Relaxed structures: Cr(110) on ZrO2(110) (polar orthorhombic hafnia structure)

The metal film is strained to fit the substrate, and the learned potential PET-MAD placed it. DFT then relaxed the substrate's upper half and the film's two nearest planes, with the rest of the film rigid.

The substrate's slab alone (24 O and 12 Zr atoms), relaxed in r2SCAN+rVV10:
36
Lattice="0 5.0843 0 -7.3076 0 0 0 0 28.494" pbc="T T F"
O -2.486 1.207 5.5
O -6.895 3.432 5.522
O -2.376 3.839 5.686
Zr -4.077 0.017 5.941
O -5.995 0.846 6.035
Zr -0.707 5.009 5.969
O -4.48 3.279 6.818
Zr -2.503 2.534 7.251
Zr -6.332 2.565 7.267
O -0.806 1.271 7.598
O -3.681 0.742 7.717
O -0.748 3.832 7.718
O -5.965 1.263 9.092
O -3.103 3.255 9.13
O -5.863 3.813 9.201
Zr -0.378 0.022 9.422
Zr -4.197 5.067 9.591
O -2.206 0.711 10.001
O -0.691 3.253 10.467
Zr -6.017 2.525 10.867
Zr -2.528 2.566 11.035
O -7.113 0.713 11.326
O -4.351 1.271 11.256
O -4.25 3.806 11.364
O -2.158 1.292 12.739
O -6.529 3.287 12.742
O -2.101 3.815 12.859
Zr -3.882 0.025 13.191
Zr -0.403 5.077 13.206
O -5.734 0.74 13.638
O -4.218 3.392 14.424
Zr -2.199 2.47 14.488
Zr -6.135 2.56 14.518
O -0.53 1.299 14.771
O -3.321 0.894 14.935
O -0.42 3.751 14.958

The strained film alone (24 Cr atoms), relaxed in r2SCAN+rVV10:
24
Lattice="0 5.0843 0 -7.3076 0 0 0 0 28.494" pbc="T T F"
Cr -6.155 0.32 17.085
Cr -1.283 1.168 17.084
Cr -3.719 2.015 17.085
Cr -6.155 2.862 17.084
Cr -1.283 3.71 17.085
Cr -3.719 4.557 17.085
Cr -2.502 0.32 19.168
Cr -4.937 1.168 19.168
Cr -0.066 2.015 19.168
Cr -2.502 2.862 19.168
Cr -4.937 3.71 19.168
Cr -0.066 4.557 19.168
Cr -6.155 0.32 21.255
Cr -1.284 1.168 21.255
Cr -3.719 2.015 21.255
Cr -6.155 2.862 21.255
Cr -1.284 3.71 21.255
Cr -3.72 4.557 21.255
Cr -2.502 0.32 23.337
Cr -4.938 1.168 23.337
Cr -0.066 2.015 23.337
Cr -2.502 2.862 23.337
Cr -4.938 3.71 23.337
Cr -0.066 4.557 23.337
